Relaxed structures: Ni3Zn on amorphous Al2O3

The learned potential PET-MAD made the oxide and the electrode by melting and quenching. DFT then relaxed the atoms toward forces of 0.1 eV/Å.

A periodic stack of oxide and electrode (Al58Ni76O87Zn25), relaxed in r2SCAN:
246
Lattice="10.5 0 0 0 10.5 0 0 0 27.65" pbc="T T T"
O 8.605 2.359 0.16
O 0.544 6.666 0.294
Al 1.292 2.977 0.378
O 6.169 6.672 0.412
O 8.574 8.29 0.393
O 4.134 10.169 0.362
O 8.773 5.772 0.488
Al 8.165 10.099 0.487
O 3.092 2.502 0.618
Al 4.425 1.298 0.704
O 1.566 9.389 1.003
O 10.402 3.926 1.075
Al 4.855 5.734 1.092
Al 7.196 7.723 1.338
O 0.713 1.432 1.361
O 3.24 6.324 1.422
O 6.691 9.344 1.537
Al 10.204 5.592 1.645
Al 8.883 2.288 1.916
O 8.295 0.594 1.998
O 5.541 1.381 2.075
O 7.545 3.417 2.483
O 5.543 5.034 2.511
Al 1.758 9.438 2.727
Al 6.658 0.05 2.807
O 0.903 6.134 2.863
Al 2.579 6.447 3.032
O 7.176 7.007 2.964
Al 0.729 1.236 3.139
Al 7.431 5.136 3.088
Al 6.164 2.562 3.226
O 9.172 5.464 3.247
O 9.939 2.449 3.347
O 2.43 0.455 3.375
O 0.151 9.977 3.399
O 2.497 8.104 3.673
O 3.128 5.15 4.082
O 5.832 9.379 4.083
O 6.921 1.27 4.192
O 4.859 3.168 4.247
Al 4.957 4.96 4.19
Al 10.401 6.092 4.342
Al 6.413 7.716 4.383
O 6.815 4.771 4.737
O 5.052 6.653 4.843
O 1.133 1.91 4.997
Al 10.277 3.025 4.986
Al 10.3 9.436 5.045
O 0.193 7.66 5.126
Al 2.341 0.685 5.159
O 0.56 4.66 5.257
Al 2.132 8.161 5.511
Al 5.057 10.005 5.599
O 3.997 0.947 5.696
Al 2.327 4.858 5.688
O 8.88 10.193 5.726
O 8.749 2.774 5.82
O 1.438 9.776 5.769
Al 7.569 1.293 5.87
Al 4.649 2.603 5.913
O 7.326 7.791 5.886
O 3.893 8.743 6.066
Al 7.473 3.991 6.211
O 2.595 6.562 6.226
Al 4.315 7.064 6.431
O 6.319 2.652 6.497
O 3.41 3.722 6.475
O 6.469 10.44 6.54
Al 7.787 9.296 6.837
O 7.992 5.281 7.227
Al 7.148 6.78 7.474
O 5.405 6.634 7.665
O 7.695 8.281 8.268
Zn 3.219 3.215 8.667
Zn 9.103 0.357 8.843
Ni 8.983 2.684 9.005
Ni 9.032 5.12 8.991
Zn 1.139 4.756 9.192
Zn 6.783 1.523 9.582
Zn 2.791 0.85 9.651
Zn 4.814 6.8 9.67
Ni 0.217 6.863 9.673
Ni 8.555 7.535 9.859
Ni 7.054 9.462 9.868
Ni 0.949 9.134 10.04
Ni 2.456 7.135 10.11
Ni 0.419 1.057 10.265
Ni 3.423 4.848 10.315
Ni 5.056 0.269 10.62
Zn 7.545 3.894 10.698
Ni 4.348 2.592 10.813
Ni 1.921 2.983 10.771
Ni 10.177 3.559 10.76
Ni 9.247 9.767 10.931
Ni 6.75 6.193 10.954
Ni 8.66 1.644 11.13
Zn 3.232 9.259 11.052
Ni 9.263 5.712 11.254
Ni 1.376 5.612 11.535
Ni 5.519 8.425 11.494
Ni 10.221 7.829 11.808
Ni 2.694 1.103 12.042
Ni 6.391 2.087 12.019
Ni 5.457 4.447 12.005
Ni 3.909 6.398 11.98
Ni 7.099 10.349 11.997
Ni 7.821 7.906 12.072
Ni 0.819 9.982 12.216
Ni 1.976 7.816 12.427
Ni 0.15 1.749 12.459
Ni 3.084 4.085 12.573
Ni 8.948 3.543 12.784
Zn 4.712 0.013 12.948
Ni 0.802 3.909 13.022
Ni 7.797 5.545 13.05
Ni 5.895 6.733 13.225
Ni 9.037 9.534 13.322
Ni 8.388 1.332 13.498
Ni 4.467 2.508 13.452
Zn 10.277 5.984 13.452
Ni 4.075 8.217 13.496
Ni 6.551 8.964 13.816
Ni 1.962 2.135 14.01
Zn 6.79 3.539 13.974
Zn 2.403 5.987 14.002
Ni 2.502 10.044 13.991
Zn 0.567 8.489 14.231
Ni 4.707 4.873 14.293
Ni 0.166 0.386 14.401
Ni 6.181 1.073 14.446
Zn 8.466 7.443 14.504
Ni 10.068 2.593 14.696
Ni 8.933 4.713 15.113
Ni 6.78 5.742 15.294
Ni 7.923 10.289 15.327
Zn 3.757 1.14 15.375
Ni 0.889 4.38 15.421
Ni 4.913 9.516 15.357
Ni 3.132 3.615 15.479
Zn 4.806 7.01 15.535
Ni 2.696 8.14 15.513
Ni 7.867 2.229 15.726
Ni 0.257 6.688 15.722
Ni 5.462 2.957 15.94
Ni 6.93 8.247 16.219
Ni 9.634 8.807 16.245
Ni 1.308 9.998 16.238
Ni 1.382 1.908 16.305
Ni 2.51 5.837 16.416
Ni 9.715 0.85 16.522
Ni 8.53 6.448 16.791
Ni 5.995 0.69 16.891
Ni 9.762 3.373 16.932
Zn 7.275 4.225 17.162
Ni 3.529 9.945 17.17
Zn 4.465 4.716 17.45
Ni 3.694 2.241 17.467
Ni 6.194 6.411 17.649
Zn 1.438 7.943 17.586
Ni 0.128 5.477 17.689
Zn 1.781 3.703 17.8
Ni 3.918 7.339 17.752
Zn 8.037 9.894 17.778
Ni 8.134 1.89 18.023
Zn 5.626 9.004 18.077
Ni 0.015 9.992 18.244
Ni 5.886 2.565 18.429
Ni 9.676 7.716 18.41
Ni 0.013 1.902 18.533
Zn 2.104 0.804 18.602
Ni 2.292 5.905 18.686
Ni 4.55 0.613 19.017
Zn 9.057 3.95 19.127
Zn 3.307 9.032 19.361
Al 6.349 5.552 19.894
O 9.541 7.419 20.306
O 5.703 1.781 20.353
O 1.89 5.823 20.502
O 7.797 4.621 20.558
O 4.978 4.529 20.788
O 6.598 7.153 20.825
Al 0.431 6.644 21.032
O 7.688 9.656 21.137
Al 6.574 0.445 21.222
Al 3.413 5.284 21.187
Al 8.187 8.017 21.242
Al 5.77 3.087 21.731
Al 5.356 8.055 21.793
O 3.903 6.922 21.926
O 10.185 5.309 22.036
O 5.134 9.893 21.985
Al 8.434 4.67 22.198
O 1.096 7.713 22.314
O 7.038 1.743 22.394
O 2.622 4.329 22.528
O 4.532 2.272 22.931
O 6.522 4.575 22.857
O 8.784 7.506 22.939
Al 4.289 0.435 23.113
Al 0.89 4.684 23.22
Al 2.592 7.088 23.222
O 9.026 3.492 23.278
O 6.17 7.61 23.316
O 2.598 0.788 23.568
Al 2.815 2.788 23.577
Al 5.74 5.918 23.745
Al 8.049 2.185 23.761
Al 10.431 7.566 23.807
O 1.113 3.118 24.01
O 1.217 6.199 24.157
O 3.005 8.591 24.173
O 0.204 9.346 24.337
O 4.095 6.215 24.401
Al 7.704 7.65 24.404
Al 1.873 9.949 24.515
O 5.105 0.387 24.704
O 9.341 1.319 24.682
O 7.756 9.407 24.871
Al 5.146 2.127 25.032
O 6.87 2.401 25.056
Al 10.437 2.692 25.247
O 3.669 3.084 25.152
O 6.856 6.162 25.162
Al 9.351 10.136 25.243
O 9.349 7.345 25.396
Al 4.056 7.687 25.355
Al 6.235 9.918 25.704
O 9.78 4.133 25.894
O 5.419 8.458 25.979
O 1.938 10.146 26.264
O 0.85 1.984 26.603
Al 6.376 5.526 26.696
O 2.957 7.561 26.759
O 7.038 0.397 26.95
Al 7.06 2.265 26.88
Al 3.66 3.549 26.878
O 5.19 2.227 26.952
O 9.679 10.259 26.999
O 7.176 4.075 27.053
Al 9.525 7.109 27.127
O 2.125 4.473 27.2
O 4.698 4.967 27.156
Al 8.958 4.097 27.382
Al 0.76 0.377 27.508
Al 2.168 6.183 27.543
Al 2.859 9.219 27.458

A periodic stack of oxide and electrode (Al58Ni76O87Zn25), relaxed in r2SCAN:
246
Lattice="10.5 0 0 0 10.5 0 0 0 26.8964" pbc="T T T"
O 9.475 0.848 0.063
O 2.014 1.79 0.343
O 6.766 2.423 0.292
O 6.462 7.508 0.512
O 1.833 9.82 0.609
Al 1.771 7.887 0.846
Al 7.841 1.112 0.853
Al 10.428 9.937 0.895
O 4.732 3.568 1.065
Al 6.515 4.144 1.073
O 3.664 7.917 1.081
O 10.312 3.144 1.208
Al 0.981 4.655 1.338
Al 2.045 0.785 1.747
O 0.147 8.311 1.688
O 1.723 6.351 1.795
O 9.988 5.318 2.151
O 6.064 5.599 2.178
Al 6.835 7.176 2.308
O 0.448 0.468 2.405
O 7.538 3.767 2.445
O 8.186 0.636 2.468
Al 3.728 3.288 2.482
Al 9.268 3.749 2.482
O 2.219 4.106 2.48
Al 10.237 6.952 2.742
O 3.321 1.529 2.824
Al 4.041 8.093 2.808
O 5.784 8.432 3.039
O 8.448 7.237 3.122
Al 9.584 0.972 3.433
Al 2.212 5.628 3.533
Al 6.366 4.579 3.718
O 3.332 9.447 3.737
O 3.701 6.661 3.811
O 9.538 2.701 3.865
O 4.64 3.863 3.89
O 0.858 6.68 4.138
Al 3.914 0.603 4.198
O 5.682 0.477 4.587
O 6.479 6.209 4.649
Al 6.097 9.234 4.636
O 6.951 3.437 4.912
O 2.224 4.436 4.94
Al 8.229 6.773 4.943
O 9.719 0.183 5.007
O 8.92 5.154 5.071
Al 4.86 6.636 5.222
O 7.564 8.7 5.315
Al 8.719 3.442 5.353
Al 6.36 1.938 5.572
Al 3.821 3.872 5.644
O 4.814 8.386 5.606
Al 3.163 9.123 5.676
O 3.09 0.408 5.768
O 9.63 7.62 5.85
Al 0.738 6.936 5.9
Al 9.111 9.272 5.936
O 4.767 2.371 6.177
O 7.942 1.789 6.306
Al 1.16 3.939 6.318
O 4.418 5.391 6.313
O 1.988 8.099 6.346
O 10.253 2.85 6.353
Al 9.567 1.208 6.579
O 0.826 5.532 6.915
O 2.601 3.106 6.96
Al 3.48 1.516 7.224
O 9.542 10.156 7.395
Zn 4.345 5.918 8.223
Ni 2.659 8.137 8.383
Ni 1.691 5.82 8.607
Ni 3.009 3.834 8.914
Ni 3.984 10.371 8.924
Zn 8.942 6.836 8.994
Ni 5.066 8.283 9.054
Ni 6.578 6.492 9.205
Ni 9.975 9.507 9.16
Zn 7.488 8.839 9.282
Zn 4.939 2.192 9.573
Zn 9.207 2.734 9.64
Ni 2.573 1.528 9.656
Ni 0.641 7.52 9.75
Ni 7.743 4.606 9.865
Ni 10.136 5.077 9.971
Ni 6.044 0.061 10.101
Ni 0.277 0.996 10.06
Ni 5.155 4.579 10.143
Ni 1.968 9.751 10.062
Ni 1.008 3.21 10.191
Ni 3.478 6.815 10.231
Ni 8.459 0.276 10.678
Ni 7.12 2.379 10.695
Ni 1.888 5.313 10.868
Ni 3.198 3.313 11.136
Zn 4.289 9.094 11.124
Ni 5.574 6.814 11.241
Ni 9.296 8.421 11.17
Ni 8.002 6.493 11.312
Ni 4.085 0.941 11.673
Zn 1.88 7.931 11.666
Zn 6.877 8.758 11.8
Ni 0.331 9.992 11.842
Ni 10.441 6.383 11.876
Ni 1.732 1.508 11.972
Ni 9.052 4.331 11.992
Ni 6.676 4.698 12
Ni 5.314 2.857 12.06
Zn 9.779 1.858 12.213
Ni 6.553 0.637 12.347
Ni 4.221 5.168 12.359
Ni 0.957 3.869 12.532
Ni 2.608 9.923 12.729
Ni 8.71 10.053 12.972
Ni 7.566 2.625 13.095
Ni 2.109 6.012 13.104
Zn 3.996 7.598 13.111
Zn 3.26 2.943 13.461
Zn 8.655 7.389 13.456
Ni 6.147 6.587 13.558
Ni 4.855 9.872 13.584
Zn 0.511 8.085 13.746
Ni 5.15 1.653 14.126
Ni 5.621 4.012 14.078
Ni 10.411 5.644 14.071
Ni 9.685 3.519 14.2
Zn 7.865 5.085 14.193
Ni 0.787 10.375 14.177
Ni 1.051 2.182 14.331
Zn 6.902 8.816 14.326
Ni 9.367 1.234 14.589
Ni 7.134 0.607 14.816
Ni 1.933 4.376 14.79
Zn 2.91 9.077 14.949
Zn 4.098 5.797 14.957
Ni 2.959 1.042 15.087
Ni 9.185 9.416 15.193
Ni 7.742 2.89 15.373
Ni 1.697 6.664 15.362
Ni 5.02 8.029 15.489
Ni 3.94 3.494 15.825
Ni 9.642 7.039 15.771
Ni 5.04 0.008 15.966
Ni 7.173 6.874 16.023
Ni 6.192 4.623 16.229
Ni 0.873 8.794 16.19
Ni 5.809 2.254 16.323
Ni 0.575 0.662 16.376
Ni 0.385 4.817 16.4
Ni 9.845 2.698 16.474
Ni 8.576 4.856 16.499
Ni 1.764 2.752 16.576
Ni 7.077 9.335 16.631
Ni 8.568 0.746 16.809
Ni 3.044 7.67 16.984
Zn 2.76 5.16 17.223
Ni 2.796 10.155 17.17
Ni 5.066 6.41 17.317
Zn 3.827 1.712 17.483
Ni 0.829 6.763 17.54
Zn 9.326 8.927 17.525
Ni 7.631 2.928 17.771
Zn 4.917 8.949 17.813
Ni 6.497 0.744 17.948
Ni 4.912 4.03 18.159
Zn 9.121 6.54 18.218
Ni 7.051 7.667 18.312
Zn 9.823 4.063 18.447
Zn 7.029 5.23 18.445
Zn 1.47 8.715 18.54
Al 2.831 0.386 19.65
O 4.179 1.681 19.815
O 6.976 0.761 19.935
O 7.09 8.565 20.016
Al 8.379 2.163 20.138
O 4.355 4.239 20.168
O 1.622 9.685 20.181
O 9.434 0.689 20.308
O 9.731 3.423 20.274
O 1.824 1.848 20.412
Al 8.105 9.896 20.53
O 4.249 9.869 20.573
Al 5.385 0.744 20.683
Al 3.287 2.946 20.726
Al 6.935 7.018 20.814
O 5.066 7.037 21.017
Al 0.18 10.156 20.962
Al 0.698 3.029 21.081
O 9.569 8.81 21.174
O 1.949 4.266 21.327
O 6.838 5.193 21.309
Al 5.056 5.303 21.3
Al 4.22 8.464 21.596
O 7.936 2.506 21.988
O 5.653 1.354 22.273
O 7.754 10.077 22.285
Al 7.787 4.216 22.447
O 7.552 7.401 22.462
O 3.543 2.784 22.572
O 2.792 8.466 22.684
O 0.614 10.457 22.683
O 0.318 2.704 22.805
Al 2.833 4.364 22.844
Al 8.819 8.631 22.802
O 4.377 5.252 22.993
Al 7.316 1.092 23.094
O 5.161 8.871 23.066
O 9.195 4.892 23.307
Al 1.302 9.004 23.427
Al 0.01 1.242 23.735
Al 4.67 1.881 23.678
Al 6.513 8.027 23.747
O 10.347 8.057 23.723
Al 0.12 4.09 23.866
O 6.91 4.285 24.024
O 1.701 4.928 24.08
Al 3.745 9.327 24.114
O 8.869 0.843 24.227
O 3.614 0.607 24.303
O 6.188 1.064 24.58
Al 5.289 4.998 24.581
O 7.869 8.816 24.566
O 6.145 6.69 24.867
O 2.113 9.377 24.944
O 4.673 3.293 25.04
O 1.005 1.454 25.136
Al 8.383 4.601 25.083
O 9.798 3.521 25.351
Al 10.24 7.58 25.437
O 8.989 6.348 25.616
O 4.814 8.914 25.573
Al 8.602 10.184 25.603
Al 2.235 5.562 25.712
Al 2.45 0.543 25.845
O 3.972 5.981 25.805
Al 5.655 10.471 25.878
O 1.309 7.052 26.132
Al 7.366 6.688 26.171
O 9.833 9.054 26.271
Al 0.453 2.556 26.545
O 7.196 4.938 26.524
Al 5.037 2.478 26.598
O 1.497 4.295 26.604
Al 4.755 7.456 26.605
O 4.377 0.858 26.719
O 7.177 10.292 26.726

A periodic stack of oxide and electrode (Al58Ni76O87Zn25), relaxed in r2SCAN:
246
Lattice="10.5 0 0 0 10.5 0 0 0 27.6019" pbc="T T T"
O 8.549 8.173 0.024
O 0.813 0.536 0.247
O 6.28 10.332 0.273
O 5.938 7.213 0.386
O 8.465 1.685 0.462
Al 6.678 5.665 0.602
Al 6.863 8.666 0.615
Al 9.644 6.974 0.748
Al 2.314 1.188 1.236
Al 9.999 1.248 1.159
Al 3.624 5.836 1.163
O 5.171 4.798 1.281
Al 2.18 8.53 1.418
O 8.207 6.15 1.598
Al 7.3 0.681 1.706
O 0.667 7.483 1.678
O 3.296 2.53 1.938
O 6.196 1.97 2.13
O 3.441 7.43 2.148
Al 4.982 3.165 2.209
O 2.369 5.015 2.233
O 2.488 10.132 2.198
O 0.794 1.877 2.344
O 7.183 9.324 2.254
O 9.078 0.601 2.546
Al 1.261 6.226 2.901
O 10.218 5.5 3.3
Al 8.466 5.815 3.268
Al 2.586 3.388 3.364
Al 10.304 1.088 3.69
O 4.34 3.903 3.75
Al 2.499 0.019 3.941
O 8.14 4.194 3.909
Al 7.122 8.792 3.922
Al 3.819 7.605 3.997
O 1.926 7.157 4.24
O 8.195 7.266 4.245
O 5.661 7.795 4.234
O 2.88 1.678 4.406
Al 10.066 4.165 4.496
O 0.785 10.297 4.465
O 1.429 4.115 4.625
O 3.537 9.301 4.659
O 10.023 2.386 4.799
O 7.413 10.183 4.899
Al 4.579 4.622 5.322
O 4.062 6.326 5.341
O 5.65 1.988 5.609
Al 7.631 4.04 5.635
Al 3.956 1.899 5.85
O 6.211 5.096 5.804
O 9.146 5.135 5.913
Al 8.758 6.915 5.939
Al 5.7 7.005 5.896
Al 1.43 7.164 5.936
Al 6.973 0.931 6.05
O 10.24 7.86 5.968
Al 0.391 9.534 6.08
O 3.507 3.6 6.326
O 8.082 2.46 6.412
Al 1.806 4.121 6.409
Al 3.6 9.377 6.489
Al 9.868 2.046 6.591
O 1.939 8.74 6.633
O 10.047 0.325 6.795
O 7.271 7.413 6.791
O 3.532 0.562 6.904
O 1.52 5.77 6.927
O 4.979 8.386 6.923
O 0.684 3.047 7.165
O 6.897 10.479 7.535
Al 6.464 8.829 7.927
Ni 9.998 0.222 8.781
Ni 3.516 0.686 8.842
Zn 1.024 6.295 8.855
Ni 7.067 6.703 8.906
Zn 8.623 2.357 8.951
Ni 0.441 2.851 9.167
Zn 6.979 4.277 9.236
Ni 7.751 0.101 9.346
Ni 1.099 8.841 9.376
Ni 8.989 8.445 9.463
Zn 4.729 2.574 9.724
Zn 2.651 4.425 9.808
Zn 9.076 5.988 9.931
Zn 1.432 0.628 10.04
Ni 4.913 4.933 10.015
Zn 4.934 7.246 10.033
Ni 5.493 0.268 10.122
Zn 3.516 9.274 10.263
Ni 6.733 8.67 10.381
Ni 2.622 6.946 10.507
Ni 6.979 2.037 10.551
Ni 0.574 4.872 10.773
Ni 8.682 3.847 10.857
Ni 0.203 7.406 10.916
Ni 9.67 1.533 10.987
Ni 10.04 9.747 11.107
Ni 1.629 2.696 11.247
Ni 6.943 6.072 11.164
Ni 3.422 1.038 11.322
Ni 3.791 3.526 11.769
Ni 8.508 7.886 11.825
Ni 7.755 10.372 11.789
Zn 6.213 3.935 11.89
Ni 1.724 9.06 11.881
Ni 4.467 5.866 12.12
Ni 5.357 9.912 12.234
Ni 5.375 1.755 12.435
Ni 3.843 8.103 12.406
Ni 1.075 0.753 12.455
Ni 10.194 3.29 12.527
Ni 8.008 2.196 12.621
Ni 10.025 5.879 12.567
Zn 1.78 6.77 12.727
Zn 6.291 7.714 12.781
Zn 1.811 4.309 13.046
Ni 8.279 4.466 13.15
Ni 10.186 8.556 13.242
Ni 3.189 10.288 13.386
Ni 9.414 0.398 13.628
Ni 3.058 2.168 13.596
Ni 6.336 5.522 13.746
Zn 6.85 0.653 14.024
Ni 4.176 4.378 13.978
Ni 8.527 6.754 14.1
Ni 7.821 9.02 14.174
Zn 0.683 2.172 14.296
Ni 6.287 3.13 14.261
Ni 4.459 6.69 14.423
Ni 4.995 8.97 14.374
Ni 2.609 8.233 14.491
Ni 1.103 10.057 14.537
Ni 10.307 4.677 14.678
Ni 4.679 0.875 14.84
Ni 8.723 2.528 14.893
Ni 2.357 5.783 14.884
Zn 0.37 7.134 14.988
Ni 7.89 4.712 15.401
Ni 6.703 7.209 15.523
Ni 9.662 9.084 15.674
Ni 4.287 2.969 15.787
Ni 2.417 1.231 15.867
Zn 1.817 3.621 15.862
Ni 10.235 0.981 16.009
Ni 5.63 5.018 16.012
Ni 8.008 0.391 16.066
Ni 3.523 9.634 16.242
Ni 6.059 9.6 16.241
Ni 6.748 2.441 16.462
Ni 8.995 6.417 16.521
Ni 4.62 7.465 16.605
Ni 2.268 7.554 16.733
Ni 9.886 3.741 16.827
Ni 0.824 5.697 16.834
Ni 1.184 9.821 16.903
Zn 3.445 5.242 17.052
Ni 4.883 1.097 17.217
Zn 7.845 8.443 17.352
Zn 7.705 4.442 17.739
Ni 8.699 1.962 17.759
Ni 3.051 2.726 17.802
Zn 0.011 7.881 17.85
Ni 9.444 10.193 17.874
Zn 5.276 3.532 17.975
Zn 0.719 1.686 18.054
Ni 7.04 0.209 18.245
Ni 2.866 0.475 18.152
Ni 1.277 4.026 18.316
Zn 4.855 9.328 18.266
Ni 9.825 5.456 18.672
Ni 2.508 8.789 18.677
Zn 1.988 6.301 18.928
Al 8.579 9.557 20.175
Al 8.313 1.747 20.309
O 10.255 8.659 20.335
O 7.099 0.131 20.465
O 9.376 5.726 20.533
O 2.348 9.419 20.557
O 6.961 2.987 20.663
O 2.93 6.227 20.714
O 9.51 0.449 20.854
O 4.675 1.048 20.879
O 6.612 5.565 20.946
O 5.114 8.404 20.912
O 1.335 1.45 21.03
Al 3.289 7.979 21.015
Al 0.672 10.117 21.01
O 9.284 3.09 21.147
Al 8.071 4.545 21.13
O 3.619 3.291 21.242
Al 9.607 7.31 21.217
O 7.967 8.114 21.191
Al 3.041 1.534 21.322
Al 5.37 2.692 21.269
Al 5.634 10.12 21.315
Al 6.438 7.214 21.352
Al 0.325 2.696 21.83
Al 2.82 4.808 21.768
O 1.092 4.358 22.163
O 0.126 7.08 22.719
O 3.057 7.791 22.788
O 0.811 9.732 22.77
O 8.514 5.161 22.897
O 3.047 1.002 23.042
O 5.502 2.546 23.039
Al 10.328 5.363 23.066
O 6.073 7.107 23.137
O 5.521 10.15 23.079
O 3.833 5.136 23.273
O 0.384 2.098 23.501
Al 4.324 6.835 23.639
Al 1.42 8.179 23.611
Al 1.509 0.503 23.805
Al 4.641 1.149 23.878
Al 7.268 5.961 23.965
Al 4.913 3.871 24.099
Al 5.649 9.217 24.643
O 0.075 4.827 24.744
O 6.131 4.903 24.681
O 3.937 2.657 24.929
O 2.09 9.409 24.87
O 1.776 6.878 24.999
Al 0.288 2.942 25.091
O 4.457 7.858 25.103
O 8.437 6.542 25.216
O 7.188 8.967 25.293
O 4.879 0.161 25.371
O 1.376 1.245 25.497
O 10.157 9.171 25.748
Al 8.664 8.312 25.814
O 9.209 3.171 25.893
Al 9.112 5.051 26.04
Al 2.899 7.863 25.995
Al 2.741 2.288 26.105
O 1.651 3.68 26.216
Al 1.406 5.519 26.156
Al 1.08 9.994 26.333
O 6.179 2.32 26.582
Al 5.261 0.917 26.918
Al 7.759 2.833 26.909
O 10.341 5.851 27.133
O 7.689 4.632 27.176
O 2.857 6.208 27.175
O 2.253 8.876 27.314
O 3.465 1.289 27.375
